Relaxed structures from a DFT study of Fe on Mo's site beside an adatom of H in free-standing monolayer 2H-MoS2

They can include metastable forms and reference structures, such as a clean host or a free molecule. Learned potentials proposed many of the starting structures, and made any amorphous part.

A slab (FeHMo35S72, charge -2, net moment 3 μB), relaxed in r2SCAN+rVV10:
109
Lattice="19.0338 0 0 -9.5169 16.4837 0 0 0 19" pbc="T T F"
S 3.194 1.843 7.346
S -0.003 1.882 7.346
S -7.887 15.539 7.346
S 6.363 1.827 7.376
S 9.529 1.826 7.401
S 12.696 1.818 7.429
S -1.596 4.593 7.385
S 1.588 4.622 7.353
S 4.764 4.595 7.376
S 7.939 4.582 7.395
S 11.111 4.575 7.412
S 14.279 4.568 7.421
S -3.175 7.329 7.405
S -0.005 7.342 7.391
S 3.172 7.344 7.388
S 6.347 7.338 7.401
S 9.519 7.332 7.412
S 12.691 7.326 7.413
S -4.757 10.069 7.405
S -1.585 10.073 7.398
S 1.586 10.081 7.402
S 4.754 10.082 7.413
S 7.924 10.084 7.429
S 11.096 10.08 7.421
S -6.337 12.803 7.385
S -3.16 12.807 7.391
S 0.007 12.815 7.402
S 3.176 12.822 7.429
S -4.72 15.546 7.353
S -1.57 15.557 7.388
S 1.592 15.558 7.414
S 15.85 1.788 7.451
S 6.343 12.833 7.455
S 9.474 12.83 7.451
S 4.769 15.558 7.454
S 8.008 15.612 7.658
Fe 0.307 0.177 8.76
Mo 3.233 0 8.89
Mo 7.934 2.744 8.943
Mo 1.618 2.798 8.89
Mo 4.767 2.751 8.915
Mo 17.421 2.782 8.942
Mo 0.002 5.507 8.936
Mo 3.167 5.509 8.931
Mo 6.344 5.497 8.943
Mo -4.746 13.731 8.936
Mo 11.12 13.695 8.942
Mo -3.162 16.47 8.932
Mo 11.102 2.743 8.968
Mo 14.273 2.745 8.988
Mo -3.163 5.504 8.963
Mo 9.518 5.494 8.959
Mo 12.692 5.495 8.968
Mo -4.754 8.243 8.964
Mo -1.586 8.247 8.955
Mo 1.583 8.248 8.95
Mo 4.751 8.242 8.957
Mo 7.928 8.241 8.968
Mo 11.106 8.242 8.968
Mo -6.331 10.991 8.963
Mo -3.167 10.985 8.955
Mo -0.003 10.986 8.958
Mo 3.161 10.983 8.972
Mo 6.322 10.979 8.989
Mo 9.514 10.986 8.988
Mo -1.582 13.729 8.95
Mo 1.576 13.728 8.972
Mo 4.739 13.724 9.01
Mo -0.002 16.476 8.957
Mo 3.153 16.467 8.989
Mo 7.894 13.678 9.061
Mo 6.276 16.478 9.061
S 0.02 1.743 10.368
S 3.173 1.831 10.447
S -7.997 15.628 10.369
S 6.337 1.827 10.482
S 9.506 1.828 10.51
S 12.676 1.831 10.535
S 15.873 1.864 10.547
S -1.566 4.586 10.51
S 1.588 4.576 10.485
S 4.751 4.573 10.482
S 7.923 4.573 10.501
S 11.101 4.579 10.518
S 14.282 4.59 10.525
S -3.165 7.331 10.518
S 0.002 7.325 10.503
S 3.164 7.32 10.503
S 6.337 7.317 10.51
S 9.517 7.323 10.518
S 12.694 7.327 10.521
S -4.75 10.076 10.518
S -1.587 10.072 10.514
S 1.573 10.064 10.518
S 4.736 10.052 10.53
S 7.925 10.061 10.535
S 11.117 10.071 10.525
S -6.328 12.833 10.51
S -3.171 12.821 10.503
S -0.014 12.813 10.518
S 3.141 12.802 10.542
S 9.552 12.812 10.548
S -4.759 15.569 10.485
S -1.595 15.562 10.504
S 1.557 15.558 10.53
S 6.298 12.766 10.58
S 4.689 15.553 10.58
S 7.849 15.52 10.734
H 6.982 15.019 11.654

A slab (FeHMo35S72, charge -2, net moment 5 μB), relaxed in r2SCAN+rVV10:
109
Lattice="19.0338 0 0 -9.5169 16.4837 0 0 0 19" pbc="T T F"
S -0.006 1.913 7.345
S -7.863 15.522 7.345
S 3.17 1.83 7.371
S 6.349 1.826 7.376
S 9.521 1.828 7.39
S 12.691 1.824 7.409
S 15.857 1.813 7.425
S -1.596 4.602 7.386
S 1.587 4.615 7.365
S 4.757 4.585 7.376
S 7.932 4.579 7.387
S 11.105 4.576 7.397
S 14.276 4.575 7.404
S -3.173 7.333 7.392
S -0.003 7.342 7.383
S 3.17 7.341 7.38
S 6.344 7.331 7.39
S 9.516 7.329 7.397
S 12.69 7.326 7.399
S -4.753 10.068 7.391
S -1.583 10.074 7.387
S 1.585 10.079 7.387
S 4.753 10.076 7.394
S 7.925 10.078 7.408
S 11.101 10.075 7.404
S -6.329 12.8 7.386
S -3.16 12.809 7.383
S 0.004 12.816 7.387
S 3.171 12.819 7.403
S 6.336 12.818 7.414
S 9.499 12.825 7.425
S -4.726 15.549 7.365
S -1.574 15.558 7.38
S 1.586 15.561 7.395
S 4.752 15.561 7.414
S 7.967 15.588 7.563
Fe 0.167 0.096 8.856
Mo 4.758 2.746 8.924
Mo 7.929 2.743 8.937
Mo -1.606 2.787 8.943
Mo 1.601 2.797 8.916
Mo 0.001 5.516 8.937
Mo 3.169 5.513 8.931
Mo 6.341 5.494 8.937
Mo 9.515 5.493 8.947
Mo 4.752 8.243 8.944
Mo -1.585 8.25 8.945
Mo 1.584 8.251 8.941
Mo -3.164 10.985 8.945
Mo 0 10.988 8.945
Mo -7.906 13.699 8.943
Mo -4.739 13.726 8.937
Mo -1.579 13.729 8.941
Mo -6.294 16.471 8.916
Mo -3.158 16.47 8.931
Mo -0.002 16.477 8.944
Mo 15.783 0.003 9.007
Mo 11.099 2.744 8.953
Mo 14.271 2.749 8.966
Mo -3.17 5.513 8.952
Mo 12.689 5.495 8.954
Mo -4.754 8.244 8.951
Mo 7.926 8.239 8.952
Mo 11.104 8.24 8.953
Mo -6.327 10.981 8.951
Mo 3.163 10.984 8.952
Mo 6.323 10.979 8.964
Mo 9.517 10.984 8.966
Mo 1.578 13.73 8.952
Mo 4.741 13.726 8.973
Mo 7.895 13.666 9.007
Mo 3.153 16.469 8.965
S 3.164 1.827 10.463
S 6.337 1.826 10.483
S 9.507 1.827 10.499
S 12.677 1.83 10.514
S 0.011 1.858 10.462
S 15.868 1.858 10.521
S -1.58 4.601 10.503
S 1.59 4.596 10.489
S 4.75 4.574 10.483
S 7.922 4.574 10.494
S 11.099 4.578 10.504
S 14.276 4.589 10.51
S -3.167 7.336 10.507
S 0.002 7.336 10.498
S 3.166 7.328 10.496
S 6.336 7.319 10.499
S 9.514 7.322 10.504
S 12.691 7.327 10.507
S -4.747 10.072 10.507
S -1.583 10.075 10.503
S 1.578 10.07 10.504
S 4.74 10.058 10.511
S 7.924 10.063 10.514
S 11.113 10.068 10.51
S -6.322 12.814 10.503
S -3.163 12.816 10.498
S -0.006 12.815 10.504
S 3.151 12.808 10.515
S 6.304 12.778 10.545
S 9.544 12.812 10.521
S -7.902 15.564 10.461
S -4.741 15.562 10.489
S -1.587 15.561 10.496
S 1.564 15.559 10.511
S 4.702 15.554 10.545
S 7.877 15.536 10.589
H 7.148 15.116 11.655

A slab (FeHMo35S72, charge -2, net moment 5 μB), relaxed in r2SCAN+rVV10:
109
Lattice="19.0338 0 0 -9.5169 16.4837 0 0 0 19" pbc="T T F"
S 9.51 1.827 7.832
S 12.683 1.826 7.816
S 15.863 1.83 7.811
S 0.007 1.916 7.78
S -1.586 4.614 7.806
S 1.598 4.597 7.831
S 4.756 4.572 7.849
S 7.927 4.576 7.84
S 11.101 4.58 7.827
S 14.276 4.586 7.816
S -3.171 7.342 7.822
S 0.003 7.341 7.826
S 3.173 7.332 7.835
S 6.344 7.326 7.842
S 9.517 7.33 7.84
S 12.689 7.333 7.832
S -4.754 10.081 7.842
S -1.587 10.081 7.832
S 1.583 10.075 7.83
S 4.753 10.069 7.835
S 7.935 10.078 7.849
S -0.007 12.817 7.832
S 3.16 12.81 7.826
S 6.334 12.8 7.831
S 4.727 15.549 7.806
S 7.861 15.518 7.779
S -1.591 15.56 7.842
S 1.573 15.558 7.822
S 3.177 1.8 7.883
S 6.339 1.822 7.856
S 11.108 10.082 7.856
S -6.343 12.828 7.879
S -3.178 12.823 7.858
S 9.546 12.831 7.882
S -4.765 15.562 7.879
S -7.95 15.578 8.012
Fe 18.886 0.085 9.257
Mo 4.761 2.749 9.417
Mo 7.934 2.744 9.396
Mo 11.104 2.743 9.378
Mo 14.275 2.747 9.363
Mo -1.602 2.794 9.354
Mo 1.607 2.783 9.389
Mo -3.169 5.512 9.372
Mo -0.001 5.514 9.379
Mo 3.17 5.512 9.396
Mo 6.344 5.495 9.397
Mo 9.518 5.493 9.389
Mo 12.692 5.495 9.378
Mo -4.752 8.243 9.388
Mo 1.585 8.25 9.388
Mo 4.754 8.244 9.394
Mo 7.929 8.241 9.397
Mo 11.107 8.24 9.396
Mo -1.584 8.25 9.384
Mo -6.324 10.979 9.415
Mo -3.164 10.984 9.401
Mo 0 10.988 9.389
Mo 3.164 10.985 9.388
Mo 6.328 10.981 9.396
Mo 9.517 10.985 9.417
Mo -4.745 13.728 9.435
Mo -1.578 13.73 9.401
Mo 1.58 13.729 9.384
Mo 4.741 13.726 9.379
Mo 7.91 13.699 9.389
Mo -3.154 16.47 9.415
Mo 0.002 16.477 9.388
Mo 3.158 16.471 9.372
Mo 6.296 16.473 9.354
Mo 3.238 0.004 9.481
Mo 11.132 13.677 9.48
S 9.528 1.828 10.941
S 12.697 1.827 10.923
S 15.868 1.827 10.902
S -0.011 1.858 10.903
S -1.591 4.594 10.929
S 1.58 4.6 10.947
S 7.935 4.579 10.947
S 11.111 4.573 10.934
S 14.283 4.574 10.923
S -3.166 7.326 10.938
S -0.002 7.334 10.94
S 6.342 7.327 10.95
S 9.519 7.321 10.947
S 12.697 7.317 10.941
S -1.577 10.069 10.949
S 1.583 10.074 10.946
S 0.008 12.814 10.949
S 3.164 12.817 10.94
S 6.322 12.815 10.947
S 1.589 15.562 10.938
S 4.743 15.564 10.928
S 7.902 15.564 10.902
S 6.358 1.833 10.962
S 3.167 1.863 10.977
S 4.758 4.592 10.956
S 3.167 7.336 10.951
S -4.74 10.054 10.959
S 4.746 10.072 10.95
S 7.919 10.067 10.956
S 11.108 10.06 10.962
S -6.301 12.765 11.006
S -3.147 12.806 10.968
S 9.486 12.808 10.977
S -4.689 15.557 11.006
S -1.561 15.56 10.958
S -7.709 15.44 11.221
H -8.9 16.13 11.196

A slab (FeHMo35S72, charge -2, net moment 1 μB), relaxed in r2SCAN+rVV10:
109
Lattice="19.0338 0 0 -9.5169 16.4837 0 0 0 19" pbc="T T F"
S 3.179 1.832 7.339
S -7.839 15.517 7.294
S -4.693 15.533 7.333
S 6.356 1.826 7.368
S 9.524 1.827 7.398
S 12.682 1.816 7.432
S -0.017 1.855 7.361
S -1.605 4.593 7.375
S 1.58 4.611 7.351
S 4.755 4.59 7.373
S 7.931 4.584 7.392
S 11.102 4.578 7.409
S 14.269 4.573 7.419
S -3.175 7.331 7.396
S -0.001 7.336 7.389
S 3.173 7.341 7.39
S 6.344 7.339 7.403
S 9.512 7.336 7.41
S 12.685 7.33 7.407
S -4.754 10.067 7.395
S -1.576 10.071 7.392
S 1.597 10.081 7.403
S 4.763 10.092 7.421
S 7.921 10.091 7.435
S 11.091 10.083 7.417
S -6.333 12.796 7.378
S -3.147 12.801 7.378
S 0.021 12.814 7.399
S 3.196 12.831 7.441
S -1.557 15.554 7.38
S 1.602 15.558 7.415
S 15.824 1.795 7.453
S 9.468 12.839 7.455
S 6.369 12.864 7.482
S 4.792 15.572 7.479
S 8.137 15.715 7.801
Fe 0.486 0.168 8.721
Mo 4.756 2.742 8.906
Mo 7.925 2.743 8.938
Mo 1.572 2.779 8.88
Mo 17.369 2.789 8.944
Mo -0.003 5.497 8.932
Mo 3.163 5.499 8.93
Mo 6.336 5.494 8.942
Mo -1.585 8.245 8.948
Mo 1.585 8.245 8.949
Mo -3.162 10.982 8.945
Mo -4.732 13.726 8.921
Mo -1.574 13.726 8.942
Mo 11.122 13.697 8.934
Mo -6.277 16.437 8.865
Mo -3.153 16.468 8.92
Mo 11.091 2.747 8.967
Mo 14.251 2.752 8.99
Mo -3.165 5.51 8.956
Mo 9.511 5.497 8.956
Mo 12.683 5.502 8.963
Mo -4.755 8.246 8.956
Mo 4.753 8.243 8.959
Mo 7.925 8.243 8.97
Mo 11.102 8.246 8.964
Mo -6.328 10.987 8.954
Mo 0.004 10.985 8.955
Mo 3.169 10.986 8.977
Mo 6.331 10.99 9
Mo 9.516 10.99 8.99
Mo 1.583 13.731 8.975
Mo 4.755 13.739 9.029
Mo 0.001 16.475 8.954
Mo 3.153 16.469 8.998
Mo 15.789 0.036 9.099
Mo 7.921 13.704 9.097
S -0.028 1.702 10.331
S 3.154 1.809 10.424
S -7.951 15.617 10.368
S 6.326 1.822 10.473
S 9.496 1.828 10.507
S 12.658 1.837 10.538
S -1.575 4.592 10.51
S 1.575 4.556 10.48
S 4.742 4.56 10.477
S 7.916 4.572 10.498
S 11.093 4.584 10.515
S 14.271 4.604 10.52
S -3.166 7.334 10.511
S 0.001 7.319 10.496
S 3.162 7.312 10.502
S 6.334 7.313 10.511
S 9.514 7.324 10.516
S 12.691 7.333 10.515
S -4.746 10.077 10.51
S -1.583 10.07 10.507
S 1.577 10.062 10.517
S 4.742 10.054 10.534
S 7.929 10.062 10.54
S 11.121 10.073 10.522
S -6.319 12.831 10.494
S -3.164 12.817 10.492
S -0.01 12.811 10.515
S 3.148 12.805 10.548
S -4.745 15.558 10.47
S -1.592 15.56 10.495
S 1.555 15.559 10.533
S 15.842 1.897 10.567
S 6.314 12.778 10.599
S 9.571 12.813 10.557
S 4.685 15.566 10.603
S 7.863 15.554 10.772
H 7.016 15.051 11.706

A slab (FeHMo35S72, charge -2, net moment 3 μB), relaxed in r2SCAN+rVV10:
109
Lattice="19.0338 0 0 -9.5169 16.4837 0 0 0 19" pbc="T T F"
S 15.835 1.846 7.727
S 0.001 1.887 7.736
S -1.59 4.625 7.734
S 4.717 15.547 7.734
S 7.883 15.538 7.736
S 6.332 1.817 7.82
S 9.499 1.827 7.783
S 12.667 1.829 7.754
S 1.598 4.59 7.772
S 4.753 4.563 7.81
S 7.919 4.575 7.796
S 11.09 4.585 7.775
S 14.265 4.598 7.754
S -3.173 7.347 7.767
S 0.006 7.34 7.772
S 3.176 7.327 7.788
S 6.343 7.326 7.798
S 9.513 7.336 7.796
S 12.683 7.342 7.783
S -4.753 10.085 7.798
S -1.584 10.081 7.783
S 1.587 10.072 7.779
S 4.759 10.068 7.788
S 7.941 10.084 7.81
S 11.109 10.09 7.82
S -3.178 12.823 7.82
S -0.006 12.814 7.783
S 3.163 12.807 7.772
S 6.342 12.804 7.773
S -1.594 15.556 7.797
S 1.568 15.556 7.767
S 3.181 1.772 7.855
S -6.341 12.839 7.857
S 9.572 12.84 7.854
S -4.773 15.554 7.856
S -8.022 15.62 8.108
Fe 18.69 0.199 9.149
Mo 15.793 0.004 9.273
Mo 11.096 2.746 9.323
Mo 1.612 2.786 9.337
Mo 14.262 2.754 9.294
Mo 17.409 2.805 9.272
Mo -3.17 5.512 9.311
Mo -0.003 5.507 9.319
Mo 3.163 5.505 9.349
Mo 9.513 5.496 9.342
Mo 12.686 5.5 9.323
Mo -4.751 8.242 9.338
Mo -1.582 8.247 9.33
Mo 1.587 8.247 9.337
Mo 4.754 8.244 9.348
Mo 0.006 10.985 9.339
Mo 3.168 10.985 9.337
Mo 6.331 10.991 9.349
Mo 1.583 13.729 9.33
Mo 4.746 13.732 9.319
Mo 7.913 13.694 9.337
Mo 0.003 16.476 9.338
Mo 3.158 16.472 9.31
Mo 4.757 2.743 9.382
Mo 7.929 2.743 9.353
Mo 6.34 5.495 9.354
Mo 7.927 8.244 9.354
Mo 11.105 8.243 9.353
Mo -6.317 10.977 9.38
Mo -3.157 10.98 9.357
Mo 9.519 10.99 9.382
Mo -4.733 13.721 9.41
Mo -1.571 13.727 9.357
Mo -3.149 16.464 9.38
Mo -7.883 13.672 9.478
Mo -6.264 16.471 9.479
S -0.028 1.771 10.763
S 15.85 1.837 10.829
S 7.97 15.623 10.764
S 6.36 1.831 10.924
S 9.528 1.828 10.892
S 12.692 1.829 10.861
S 3.158 1.863 10.948
S -1.594 4.583 10.866
S 1.566 4.593 10.899
S 4.751 4.593 10.914
S 7.932 4.579 10.903
S 11.109 4.574 10.882
S 14.278 4.576 10.861
S -3.164 7.32 10.884
S -0.002 7.326 10.884
S 3.164 7.333 10.903
S 6.339 7.328 10.906
S 9.516 7.323 10.903
S 12.697 7.316 10.892
S -4.73 10.046 10.916
S -1.569 10.061 10.9
S 1.588 10.072 10.896
S 4.748 10.076 10.903
S 7.914 10.071 10.914
S 11.11 10.059 10.924
S -3.13 12.795 10.931
S 0.019 12.811 10.9
S 3.171 12.821 10.884
S 6.322 12.831 10.898
S 9.481 12.813 10.949
S -1.549 15.556 10.915
S 1.595 15.563 10.883
S 4.751 15.572 10.866
S -6.279 12.745 10.987
S -4.659 15.547 10.988
H -8.804 16.074 11.088
S -7.64 15.399 11.273

A slab (FeHMo35S72, charge -2, net moment 3 μB), relaxed in HSE06:
109
Lattice="18.902 0 0 -9.451 16.3696 0 0 0 19" pbc="T T F"
S 3.176 1.832 7.37
S 6.323 1.815 7.395
S 9.465 1.816 7.419
S 12.606 1.809 7.445
S -0.004 1.889 7.36
S 11.035 4.546 7.43
S 14.18 4.543 7.439
S -1.585 4.568 7.406
S 1.581 4.598 7.371
S 4.735 4.566 7.395
S 7.887 4.552 7.413
S -3.15 7.281 7.424
S -0.002 7.293 7.411
S 3.153 7.297 7.406
S 6.306 7.288 7.419
S 9.456 7.282 7.43
S 12.606 7.277 7.432
S -4.719 9.999 7.424
S -1.571 10.005 7.418
S 1.577 10.012 7.42
S 4.723 10.012 7.43
S 7.871 10.011 7.445
S 11.025 10.008 7.439
S -6.287 12.711 7.406
S -3.135 12.72 7.411
S 0.009 12.727 7.42
S 3.156 12.734 7.444
S -7.815 15.421 7.359
S -4.678 15.438 7.371
S -1.554 15.45 7.407
S 1.582 15.452 7.43
S 15.735 1.786 7.465
S 6.3 12.739 7.466
S 9.415 12.733 7.465
S 4.732 15.454 7.466
S 7.924 15.487 7.63
Fe 0.298 0.17 8.771
Mo 3.227 0.002 8.902
Mo 4.74 2.735 8.926
Mo 1.616 2.791 8.902
Mo 0.006 5.472 8.948
Mo 3.149 5.477 8.942
Mo -4.708 13.637 8.948
Mo -3.132 16.357 8.942
Mo 7.883 2.727 8.954
Mo 11.026 2.727 8.978
Mo 14.171 2.73 8.996
Mo 17.292 2.766 8.951
Mo -3.141 5.471 8.974
Mo 6.304 5.461 8.954
Mo 9.455 5.458 8.97
Mo 12.605 5.46 8.979
Mo -4.718 8.188 8.976
Mo -1.573 8.192 8.967
Mo 1.576 8.193 8.961
Mo 4.722 8.187 8.967
Mo 7.875 8.184 8.977
Mo 11.032 8.185 8.979
Mo -6.282 10.913 8.974
Mo -3.142 10.91 8.967
Mo 0 10.912 8.969
Mo 3.142 10.908 8.98
Mo 6.281 10.902 8.996
Mo 9.451 10.906 8.995
Mo -1.567 13.636 8.961
Mo 1.568 13.635 8.981
Mo 4.709 13.631 9.013
Mo 11.043 13.591 8.951
Mo 0.001 16.364 8.967
Mo 3.132 16.356 8.996
Mo 15.68 0.005 9.059
Mo 7.845 13.575 9.059
S 0.026 1.749 10.379
S 3.157 1.822 10.447
S -7.922 15.516 10.379
S 6.298 1.816 10.484
S 9.442 1.817 10.512
S 12.588 1.82 10.535
S 15.759 1.856 10.544
S 4.722 4.544 10.484
S 7.871 4.543 10.504
S 11.025 4.549 10.521
S -1.555 4.557 10.513
S 1.582 4.553 10.49
S 14.183 4.562 10.527
S -3.14 7.283 10.523
S 0.005 7.277 10.506
S 3.146 7.273 10.506
S 6.295 7.267 10.512
S 9.453 7.272 10.521
S 12.608 7.278 10.525
S -4.713 10.007 10.522
S -1.572 10.005 10.518
S 1.567 9.997 10.52
S 4.707 9.985 10.53
S 7.871 9.99 10.535
S 11.043 10.001 10.527
S -6.282 12.743 10.512
S -3.145 12.734 10.506
S -0.009 12.726 10.52
S 3.125 12.716 10.54
S 9.488 12.718 10.543
S -4.716 15.462 10.49
S -1.578 15.456 10.506
S 1.55 15.452 10.53
S 6.259 12.68 10.575
S 4.661 15.448 10.575
S 7.798 15.414 10.702
H 6.953 14.926 11.641

A slab (FeHMo35S72, charge +1), relaxed in HSE06:
109
Lattice="18.902 0 0 -9.451 16.3696 0 0 0 19" pbc="T T F"
S 0.008 1.799 7.341
S 3.171 1.831 7.316
S 6.319 1.825 7.344
S 1.578 4.561 7.333
S 4.74 4.559 7.344
S -7.889 15.477 7.341
S -4.712 15.456 7.333
S 9.469 1.824 7.368
S 12.621 1.819 7.401
S 15.754 1.764 7.437
S -1.577 4.522 7.375
S 11.037 4.548 7.379
S 14.182 4.531 7.39
S 7.89 4.555 7.362
S -3.152 7.267 7.373
S 0 7.276 7.357
S 3.159 7.284 7.356
S 6.314 7.288 7.368
S 9.457 7.284 7.379
S 12.602 7.275 7.38
S -4.734 10.006 7.373
S -1.575 10.004 7.364
S 1.585 10.011 7.367
S 4.741 10.019 7.384
S 7.886 10.021 7.401
S 11.015 10.016 7.39
S -6.324 12.743 7.375
S -3.15 12.732 7.357
S 0.011 12.737 7.367
S 3.171 12.744 7.396
S 6.331 12.766 7.45
S 9.405 12.761 7.437
S -1.564 15.464 7.356
S 1.596 15.466 7.384
S 4.771 15.47 7.45
S 7.972 15.515 7.612
Fe 0.164 0.095 8.737
Mo 3.153 0.007 8.862
Mo 6.3 0.007 8.893
Mo 9.453 0.005 8.916
Mo -1.555 2.703 8.934
Mo 1.583 2.727 8.861
Mo 4.735 2.733 8.883
Mo 7.882 2.732 8.906
Mo 11.032 2.732 8.932
Mo -3.145 5.448 8.925
Mo 0.009 5.451 8.9
Mo 3.156 5.453 8.892
Mo 6.307 5.46 8.906
Mo 9.458 5.46 8.922
Mo 12.607 5.457 8.932
Mo -4.723 8.186 8.923
Mo -1.572 8.182 8.911
Mo 1.578 8.182 8.906
Mo 4.731 8.184 8.916
Mo 7.882 8.187 8.932
Mo 11.03 8.19 8.931
Mo -6.306 10.922 8.925
Mo -3.151 10.917 8.911
Mo 0.002 10.914 8.912
Mo 3.153 10.913 8.929
Mo -1.576 13.645 8.906
Mo 1.577 13.644 8.929
Mo -7.887 13.671 8.934
Mo -4.726 13.652 8.9
Mo 12.601 0.006 8.956
Mo 14.188 2.728 8.961
Mo 6.306 10.91 8.955
Mo 9.457 10.922 8.961
Mo 4.723 13.64 8.977
Mo 7.871 13.64 9.06
Mo 6.297 16.365 9.06
S 0.025 1.697 10.339
S -7.969 15.542 10.338
S 3.151 1.819 10.419
S 6.297 1.823 10.442
S 1.583 4.527 10.435
S 4.727 4.542 10.442
S -4.739 15.477 10.435
S 9.443 1.822 10.466
S 12.593 1.832 10.499
S 15.768 1.852 10.535
S -1.55 4.543 10.462
S 7.875 4.547 10.459
S 11.026 4.553 10.477
S 14.184 4.562 10.489
S -3.141 7.276 10.467
S 0.007 7.268 10.453
S 3.15 7.263 10.451
S 6.3 7.267 10.466
S 9.456 7.272 10.477
S 12.609 7.279 10.476
S -4.72 10.012 10.467
S -1.575 10.004 10.458
S 1.57 9.995 10.462
S 4.715 9.984 10.48
S 7.883 9.989 10.499
S 11.043 10.002 10.489
S -3.153 12.741 10.453
S -0.011 12.732 10.462
S 3.127 12.718 10.494
S 6.266 12.684 10.534
S 9.487 12.729 10.534
S -6.292 12.755 10.462
S -1.586 15.466 10.452
S 1.554 15.461 10.48
S 4.667 15.454 10.534
S 7.75 15.387 10.806
H 6.858 14.871 11.684

A slab (FeHMo35S72, charge +2, net moment 1 μB), relaxed in rev-vdW-DF2:
109
Lattice="19.0201 0 0 -9.5101 16.4719 0 0 0 19" pbc="T T F"
S 0.032 1.795 7.325
S 3.199 1.847 7.285
S 6.36 1.839 7.299
S 9.524 1.836 7.315
S 12.69 1.829 7.342
S -1.583 4.541 7.326
S 1.593 4.585 7.295
S 4.773 4.588 7.298
S 7.939 4.583 7.31
S 11.102 4.576 7.321
S 14.265 4.56 7.329
S -3.175 7.307 7.318
S -0.002 7.314 7.308
S 3.177 7.325 7.309
S 6.351 7.33 7.315
S 9.514 7.326 7.321
S 12.677 7.319 7.32
S -4.77 10.069 7.318
S -1.591 10.063 7.313
S 1.588 10.067 7.317
S 4.763 10.073 7.33
S 7.929 10.075 7.342
S 11.082 10.074 7.328
S -6.369 12.83 7.325
S -3.177 12.813 7.308
S 0.002 12.814 7.317
S 3.18 12.818 7.342
S -7.939 15.602 7.325
S -4.742 15.559 7.295
S -1.578 15.561 7.309
S 1.595 15.561 7.331
S 15.849 1.779 7.371
S 6.353 12.827 7.385
S 9.466 12.836 7.371
S 4.775 15.56 7.385
S 8.007 15.604 7.578
Fe 0.152 0.088 8.801
Mo 3.19 0.016 8.859
Mo 6.343 0.012 8.871
Mo 9.509 0.007 8.887
Mo 12.67 0.006 8.92
Mo -1.565 2.711 8.905
Mo 14.27 2.745 8.92
Mo 1.609 2.754 8.859
Mo 4.774 2.756 8.865
Mo 7.934 2.752 8.878
Mo 11.097 2.75 8.897
Mo 0.008 5.48 8.877
Mo 3.182 5.487 8.871
Mo 6.35 5.495 8.878
Mo 9.517 5.494 8.887
Mo 12.683 5.49 8.894
Mo 15.85 5.473 8.89
Mo -1.587 8.227 8.88
Mo 1.585 8.228 8.878
Mo 4.76 8.232 8.886
Mo 7.93 8.235 8.896
Mo 11.096 8.238 8.893
Mo 14.261 8.234 8.886
Mo -3.179 10.983 8.88
Mo -0.004 10.979 8.882
Mo 3.168 10.976 8.898
Mo 6.34 10.969 8.92
Mo 9.512 10.986 8.919
Mo 12.665 10.99 8.89
Mo -4.761 13.739 8.877
Mo -1.592 13.73 8.879
Mo 1.58 13.727 8.898
Mo 4.746 13.721 8.94
Mo -7.945 13.761 8.905
Mo 15.813 0 9.009
Mo 7.906 13.695 9.009
S 0.039 1.749 10.373
S 3.193 1.844 10.433
S 6.348 1.839 10.443
S 1.597 4.571 10.441
S 4.766 4.579 10.443
S 0 7.312 10.446
S 3.17 7.311 10.446
S -1.593 10.062 10.447
S -3.177 12.816 10.446
S -7.976 15.631 10.373
S -4.753 15.569 10.441
S -1.593 15.562 10.447
S 9.505 1.836 10.458
S 12.666 1.844 10.483
S 15.848 1.856 10.516
S -1.566 4.562 10.453
S 7.93 4.578 10.451
S 11.094 4.582 10.463
S 14.265 4.587 10.473
S -3.168 7.315 10.452
S 6.342 7.314 10.457
S 9.515 7.317 10.463
S 12.683 7.322 10.461
S 4.742 10.043 10.47
S 7.93 10.047 10.482
S -4.759 10.071 10.452
S 1.574 10.054 10.453
S 11.105 10.06 10.472
S -6.342 12.835 10.453
S -0.016 12.808 10.454
S 3.142 12.795 10.481
S 6.297 12.759 10.52
S 9.531 12.797 10.516
S 4.688 15.546 10.521
S 1.559 15.556 10.47
S 7.819 15.495 10.7
H 7.02 15.034 11.715
